Relaxed structures from a DFT study of HCl adsorbed on bare cubic TaN(100), distorted

They can include metastable forms and reference structures, such as a clean host or a free molecule. Learned potentials proposed many of the starting structures, and made any amorphous part.

A slab (ClHN48Ta48), relaxed in rev-vdW-DF2 with the first 32 atoms held:
98
Lattice="12.4534 0 0 0 12.4534 0 0 0 22.0792" pbc="T T F"
N 0 0 5.018
N 3.113 0 5.018
N 6.226 0 5.018
N 9.339 0 5.018
Ta 1.557 1.557 5.018
Ta 4.67 1.557 5.018
Ta 7.783 1.557 5.018
Ta 10.897 1.557 5.018
N 0 3.113 5.018
N 3.113 3.113 5.018
N 6.226 3.113 5.018
N 9.339 3.113 5.018
Ta 1.557 4.67 5.018
Ta 4.67 4.67 5.018
Ta 7.783 4.67 5.018
Ta 10.897 4.67 5.018
N 0 6.226 5.018
N 3.113 6.226 5.018
N 6.226 6.226 5.018
N 9.339 6.226 5.018
Ta 1.557 7.783 5.018
Ta 4.67 7.783 5.018
Ta 7.783 7.783 5.018
Ta 10.897 7.783 5.018
N 0 9.339 5.018
N 3.113 9.339 5.018
N 6.226 9.339 5.018
N 9.339 9.339 5.018
Ta 1.557 10.897 5.018
Ta 4.67 10.897 5.018
Ta 7.783 10.897 5.018
Ta 10.897 10.897 5.018
N 4.691 1.404 7.078
N 7.789 1.748 7.138
N 7.786 4.498 7.136
N 4.656 4.853 7.148
N 10.878 4.855 7.144
N 10.877 7.613 7.148
Ta 2.986 0.029 7.178
Ta 9.169 0.004 7.173
N 10.872 1.389 7.159
N 1.561 1.738 7.155
Ta 3.274 3.1 7.179
Ta 9.506 3.128 7.167
Ta 12.324 3.116 7.244
N 1.566 4.502 7.164
Ta 2.953 6.233 7.163
Ta 9.152 6.219 7.169
N 4.655 7.616 7.163
N 1.567 7.962 7.159
N 7.813 7.968 7.155
Ta 3.264 9.349 7.156
Ta 12.333 9.35 7.24
Ta 9.523 9.351 7.173
N 1.575 10.746 7.169
N 7.802 10.719 7.163
N 4.668 11.072 7.163
N 10.881 11.085 7.151
Ta 0.107 0.009 7.26
Ta 6.348 0.023 7.27
Ta 6.098 3.125 7.283
Ta 0.109 6.229 7.257
Ta 6.37 6.223 7.254
Ta 6.117 9.341 7.261
Ta 1.472 1.496 9.267
Ta 7.728 1.483 9.251
Ta 10.987 1.555 9.267
Ta 4.74 4.614 9.252
Ta 1.47 4.734 9.268
Ta 10.985 4.667 9.255
Ta 1.465 7.728 9.266
Ta 7.699 7.773 9.261
Ta 10.985 7.794 9.256
Ta 4.748 7.853 9.265
Ta 4.755 10.821 9.271
Ta 7.71 10.891 9.269
Ta 10.974 10.901 9.262
Ta 1.471 10.965 9.276
Ta 4.702 1.591 9.425
N 3.084 3.132 9.407
N 9.376 3.099 9.375
Ta 7.712 4.687 9.412
N 3.102 6.237 9.419
N 9.351 6.261 9.373
N 3.109 9.339 9.422
N 9.367 9.339 9.432
N 3.104 12.434 9.432
N 9.33 12.439 9.456
N 0.03 3.112 9.64
N 6.275 3.082 9.562
N 6.155 6.249 9.582
N 0.034 9.354 9.645
N 6.196 12.425 9.614
N 12.415 6.233 9.732
N 6.268 9.335 9.733
N 12.421 0 9.752
H 4.618 1.677 11.214
Cl 7.911 4.742 11.799

A slab (ClHN48Ta48), relaxed in vdW-DF2 with the first 32 atoms held:
98
Lattice="12.7711 0 0 0 12.7711 0 0 0 22.6424" pbc="T T F"
N 0 0 5.146
N 3.193 0 5.146
N 6.385 0 5.146
N 9.578 0 5.146
Ta 1.596 1.596 5.146
Ta 4.789 1.596 5.146
Ta 7.981 1.596 5.146
Ta 11.175 1.596 5.146
N 0 3.193 5.146
N 3.193 3.193 5.146
N 6.385 3.193 5.146
N 9.578 3.193 5.146
Ta 1.596 4.789 5.146
Ta 4.789 4.789 5.146
Ta 7.981 4.789 5.146
Ta 11.175 4.789 5.146
N 0 6.385 5.146
N 3.193 6.385 5.146
N 6.385 6.385 5.146
N 9.578 6.385 5.146
Ta 1.596 7.981 5.146
Ta 4.789 7.981 5.146
Ta 7.981 7.981 5.146
Ta 11.175 7.981 5.146
N 0 9.578 5.146
N 3.193 9.578 5.146
N 6.385 9.578 5.146
N 9.578 9.578 5.146
Ta 1.596 11.175 5.146
Ta 4.789 11.175 5.146
Ta 7.981 11.175 5.146
Ta 11.175 11.175 5.146
N 4.952 1.507 7.231
N 11.102 1.434 7.34
N 7.99 1.811 7.315
N 7.982 4.583 7.33
N 4.713 4.863 7.338
N 11.113 5.009 7.32
Ta 3.031 6.433 7.316
N 11.118 7.82 7.325
N 8.029 8.145 7.321
Ta 3.325 9.556 7.318
N 8.035 10.968 7.332
N 11.094 11.373 7.331
Ta 6.561 -0.001 7.437
Ta 9.337 0.008 7.364
Ta 3.162 0.191 7.359
N 1.455 1.729 7.388
Ta 3.243 3.015 7.37
Ta 9.786 3.221 7.37
Ta 12.568 3.218 7.397
N 1.616 4.628 7.359
Ta 6.54 6.354 7.402
Ta 9.316 6.355 7.37
N 4.777 7.791 7.39
N 1.581 8.194 7.386
Ta 9.817 9.596 7.37
Ta 12.607 9.618 7.404
N 1.656 11.127 7.364
N 4.759 11.352 7.369
Ta 0.02 0.007 7.521
Ta 0.061 6.407 7.478
Ta 6.308 9.564 7.481
Ta 6.298 3.216 7.598
Ta 7.879 1.499 9.509
Ta 11.293 1.509 9.549
N 9.593 3.2 9.54
Ta 4.894 4.656 9.522
Ta 1.446 4.935 9.537
Ta 11.319 4.919 9.527
Ta 11.311 7.885 9.532
Ta 7.824 8.082 9.531
Ta 7.831 11.025 9.541
Ta 1.457 11.35 9.546
N 3.15 0.009 9.636
Ta 1.414 1.484 9.579
N 3.13 3.23 9.609
N 3.133 6.397 9.597
N 9.584 6.423 9.556
Ta 1.444 7.85 9.556
Ta 4.918 8.117 9.557
N 3.226 9.579 9.598
N 9.58 9.561 9.583
Ta 4.937 11.005 9.556
Ta 11.31 11.31 9.554
Ta 4.775 1.678 9.736
Ta 7.857 4.692 9.71
N 6.305 6.384 9.748
N 9.54 12.751 9.65
N 12.765 3.204 9.796
N 0.04 9.617 9.779
N 6.332 12.726 9.811
N 6.42 3.091 9.961
N 12.734 0.011 10.299
N 12.747 6.405 10.269
N 6.39 9.553 10.296
H 4.613 1.714 11.519
Cl 8.098 4.855 12.126

A slab (ClHN48Ta48), relaxed in RPBE with the first 32 atoms held:
98
Lattice="12.5552 0 0 0 12.5552 0 0 0 22.2596" pbc="T T F"
N 0 0 5.059
N 3.139 0 5.059
N 6.277 0 5.059
N 9.416 0 5.059
Ta 1.569 1.569 5.059
Ta 4.708 1.569 5.059
Ta 7.846 1.569 5.059
Ta 10.986 1.569 5.059
N 0 3.139 5.059
N 3.139 3.139 5.059
N 6.277 3.139 5.059
N 9.416 3.139 5.059
Ta 1.569 4.708 5.059
Ta 4.708 4.708 5.059
Ta 7.846 4.708 5.059
Ta 10.986 4.708 5.059
N 0 6.277 5.059
N 3.139 6.277 5.059
N 6.277 6.277 5.059
N 9.416 6.277 5.059
Ta 1.569 7.846 5.059
Ta 4.708 7.846 5.059
Ta 7.846 7.846 5.059
Ta 10.986 7.846 5.059
N 0 9.416 5.059
N 3.139 9.416 5.059
N 6.277 9.416 5.059
N 9.416 9.416 5.059
Ta 1.569 10.986 5.059
Ta 4.708 10.986 5.059
Ta 7.846 10.986 5.059
Ta 10.986 10.986 5.059
N 4.747 1.423 7.133
Ta 3.025 0.045 7.225
Ta 9.223 0.018 7.241
N 10.944 1.406 7.204
N 1.556 1.75 7.218
N 7.838 1.777 7.178
Ta 3.281 3.112 7.229
Ta 9.59 3.153 7.238
N 1.583 4.539 7.223
N 7.843 4.526 7.193
N 4.683 4.887 7.202
N 10.944 4.893 7.19
Ta 2.982 6.288 7.208
Ta 9.203 6.263 7.241
N 4.69 7.681 7.224
N 10.953 7.67 7.188
N 1.574 8.029 7.222
N 7.9 8.034 7.191
Ta 3.279 9.421 7.205
Ta 9.632 9.425 7.247
N 1.596 10.844 7.229
N 7.902 10.803 7.202
N 4.694 11.16 7.226
N 10.941 11.181 7.195
Ta 0.078 0.009 7.298
Ta 6.406 0.016 7.31
Ta 12.412 3.145 7.276
Ta 0.086 6.278 7.293
Ta 6.424 6.276 7.291
Ta 6.195 9.419 7.287
Ta 12.425 9.431 7.276
Ta 6.145 3.155 7.372
Ta 1.442 1.475 9.341
Ta 7.793 1.494 9.305
Ta 11.095 1.499 9.334
Ta 4.789 4.62 9.316
Ta 1.446 4.815 9.337
Ta 11.1 4.782 9.322
Ta 1.447 7.748 9.338
Ta 11.096 7.786 9.32
Ta 7.735 7.906 9.324
Ta 4.825 7.956 9.337
Ta 4.833 10.864 9.346
Ta 7.738 10.903 9.332
Ta 1.448 11.11 9.345
Ta 11.089 11.071 9.333
N 9.461 3.126 9.431
Ta 4.735 1.633 9.508
N 3.097 3.162 9.475
Ta 7.749 4.686 9.501
N 3.113 6.289 9.482
N 9.413 6.319 9.453
N 3.151 9.416 9.479
N 9.455 9.415 9.491
N 3.116 12.543 9.496
N 6.21 6.301 9.63
N 9.384 12.533 9.551
N 0.007 3.14 9.666
N 6.328 3.085 9.684
N 0.029 9.436 9.662
N 6.248 12.521 9.665
N 12.532 0.005 10.014
N 12.529 6.289 9.983
N 6.305 9.406 9.999
H 4.64 1.711 11.299
Cl 7.948 4.764 11.914
